Relaxed structures: Cmcm AgCuS(100) on R-3m NaYS2(0001)

1 cell of AgCuS(100) on 4 of NaYS2(0001), with [010] along [1-100]; the film is strained by +2.1% and −2.4% in the plane and −0.6% along its normal. The learned potential PET-MAD placed the film on the substrate, for up to three pairs of terminations. DFT then relaxed up to 6 Å on each side of the interface, with the rest of the substrate held and the rest of the film rigid, and the same atoms of each slab alone.

The interface (24 Ag, 24 Cu, 12 Na, 48 S and 12 Y atoms), relaxed in r2SCAN+rVV10:
120
Lattice="-5.9381 -3.4283 0 3.9587 -6.8567 0 0 0 56" pbc="T T F"
Na -0.03 -6.873 6.771
Na -2.009 -3.445 6.771
S -0.016 -4.58 8.121
S -1.995 -1.152 8.121
S -1.971 -7.993 8.182
S -3.95 -4.564 8.182
Y 1.997 -5.706 9.633
Y 0.018 -2.277 9.633
Y -2.002 -5.727 9.699
Y -3.981 -2.298 9.699
S 3.936 -6.869 11.177
S 0.021 -6.843 11.175
S -1.959 -3.414 11.175
S 1.956 -3.441 11.177
Na -1.979 -8 12.952
Na -3.959 -4.571 12.952
Na 0 -4.571 12.952
Na -1.979 -1.143 12.952
S -1.979 -5.714 14.714
S 1.979 -5.714 14.714
S -3.959 -2.286 14.714
S 0 -2.286 14.714
Y 0 -6.857 16.23
Y -1.979 -3.428 16.23
Y 1.979 -3.428 16.23
Y 0 0 16.23
S -1.979 -8 17.745
S -3.959 -4.571 17.745
S 0 -4.571 17.745
S -1.979 -1.143 17.745
Na -1.979 -5.714 19.508
Na 1.979 -5.714 19.508
Na -3.959 -2.286 19.508
Na 0 -2.286 19.508
S 0.004 -6.874 21.279
S 3.944 -6.858 21.297
S -3.948 -6.848 21.258
S -1.993 -3.404 21.278
Y 0.006 -4.565 22.747
Y -1.995 -8.002 22.805
Y 1.968 -7.994 22.822
Y -3.967 -4.573 22.796
S -1.952 -5.689 24.221
S 1.94 -5.687 24.314
S -3.985 -2.305 24.333
S -0.002 -2.312 24.303
Na -0.177 -6.941 25.92
Na -2.054 -3.493 25.919
Ag 0.702 -1.819 26.75
Ag 2.455 -5.326 26.867
S -3.117 -6.363 27.284
S -1.573 -0.918 27.303
Cu 0.783 -8.531 28.487
Cu -1.672 -5.362 28.48
Cu 3.187 -7.171 29.291
Ag -3.916 -4.204 29.287
Cu 1.909 -3.397 29.267
S -1.111 -8.891 29.399
S -0.401 -3.917 29.393
Ag 0.802 -6.06 29.458
Cu 0.109 -8.593 31.255
S 2.125 -7.496 31.343
S -3.244 -6.011 31.324
Cu -1.281 -4.822 31.253
Ag 2.834 -5.046 31.367
Ag 0.246 -1.964 31.35
S -0.817 -9.268 33.263
Cu 3.147 -6.989 33.262
Ag -0.514 -6.817 33.26
S -0.218 -4.365 33.259
Ag -2.496 -3.387 33.259
Cu 1.757 -3.218 33.259
Cu 0.178 -8.703 35.218
S 2.152 -7.554 35.219
S -3.187 -6.079 35.215
Ag 2.455 -5.103 35.216
Cu -1.212 -4.932 35.215
Ag 0.473 -1.673 35.215
S -0.817 -9.268 37.174
Cu 3.147 -6.989 37.173
Ag -0.514 -6.817 37.172
S -0.218 -4.365 37.17
Ag -2.496 -3.387 37.17
Cu 1.757 -3.218 37.17
Cu 0.178 -8.703 39.129
S 2.152 -7.554 39.13
S -3.187 -6.079 39.126
Ag 2.455 -5.103 39.128
Cu -1.212 -4.932 39.126
Ag 0.473 -1.673 39.126
S -0.817 -9.268 41.086
Cu 3.147 -6.989 41.085
Ag -0.514 -6.817 41.084
S -0.218 -4.365 41.082
Ag -2.496 -3.387 41.082
Cu 1.757 -3.218 41.082
Cu 0.178 -8.703 43.041
S 2.152 -7.554 43.042
S -3.187 -6.079 43.038
Ag 2.455 -5.103 43.039
Cu -1.212 -4.932 43.038
Ag 0.473 -1.673 43.038
S -0.715 -9.43 44.929
S -0.134 -4.524 44.926
Cu 3.114 -6.977 44.987
Cu 1.76 -3.187 44.984
Ag -0.494 -6.965 45.313
Ag -2.373 -3.467 45.302
Ag -2.826 -8.241 46.702
Ag -0.103 -2.096 46.702
S 2.074 -7.26 46.982
S -3.403 -5.848 46.972
Cu -0.256 -9.202 47.07
Cu -0.564 -4.801 47.067
Cu 3.689 -6.774 48.33
Cu 1.31 -3.581 48.32
Ag -0.458 -6.998 48.626
Ag -2.359 -3.521 48.631
S -0.514 -9.351 49.278
S -0.295 -4.654 49.272

The strained slab of Cmcm AgCuS(100) alone (24 Ag, 24 Cu and 24 S atoms), relaxed in r2SCAN+rVV10:
72
Lattice="-5.9381 -3.4283 0 3.9587 -6.8567 0 0 0 35.84" pbc="T T F"
S 2.46 -7.66 6.807
S -3.246 -6.386 6.81
Ag 2.501 -5.306 7.446
Ag 0.632 -1.81 7.432
Cu 0.726 -8.495 7.756
Cu -1.656 -5.303 7.761
Cu 2.728 -7.505 9.003
Cu -3.531 -6.536 9.005
S -0.905 -8.96 9.088
S -0.438 -4.122 9.091
Ag -3.113 -3.85 9.348
Ag 0.203 -6.51 9.355
Ag 2.502 -5.259 10.772
Ag 0.592 -1.78 10.782
Cu 0.139 -8.693 11.074
S 2.255 -7.721 11.14
S -3.1 -6.239 11.14
Cu -1.203 -4.895 11.071
S -0.82 -9.267 13.033
Cu 3.145 -6.987 13.032
Ag -0.517 -6.815 13.03
S -0.221 -4.363 13.029
Ag -2.499 -3.386 13.029
Cu 1.754 -3.216 13.029
Cu 0.176 -8.701 14.988
S 2.149 -7.553 14.988
S -3.19 -6.077 14.985
Ag 2.453 -5.101 14.986
Cu -1.215 -4.93 14.985
Ag 0.47 -1.672 14.984
S -0.82 -9.267 16.944
Cu 3.145 -6.987 16.943
Ag -0.517 -6.815 16.942
S -0.221 -4.363 16.94
Ag -2.499 -3.386 16.94
Cu 1.754 -3.216 16.94
Cu 0.176 -8.701 18.899
S 2.149 -7.553 18.9
S -3.19 -6.077 18.896
Ag 2.453 -5.101 18.898
Cu -1.215 -4.93 18.896
Ag 0.47 -1.672 18.896
S -0.82 -9.267 20.856
Cu 3.145 -6.987 20.855
Ag -0.517 -6.815 20.853
S -0.221 -4.363 20.852
Ag -2.499 -3.386 20.852
Cu 1.754 -3.216 20.852
Cu 0.176 -8.701 22.811
S 2.149 -7.553 22.812
S -3.19 -6.077 22.808
Ag 2.453 -5.101 22.809
Cu -1.215 -4.93 22.808
Ag 0.47 -1.672 22.808
S -0.718 -9.428 24.699
S -0.137 -4.522 24.695
Cu 3.111 -6.975 24.757
Cu 1.757 -3.185 24.754
Ag -0.497 -6.964 25.083
Ag -2.376 -3.466 25.072
Ag -2.829 -8.239 26.472
Ag -0.106 -2.094 26.472
S -3.405 -5.847 26.742
Cu -0.259 -9.201 26.84
S 2.071 -7.258 26.752
Cu -0.567 -4.799 26.837
Cu 3.687 -6.772 28.1
Cu 1.307 -3.579 28.09
Ag -0.461 -6.997 28.396
Ag -2.362 -3.519 28.401
S -0.517 -9.349 29.048
S -0.298 -4.652 29.042
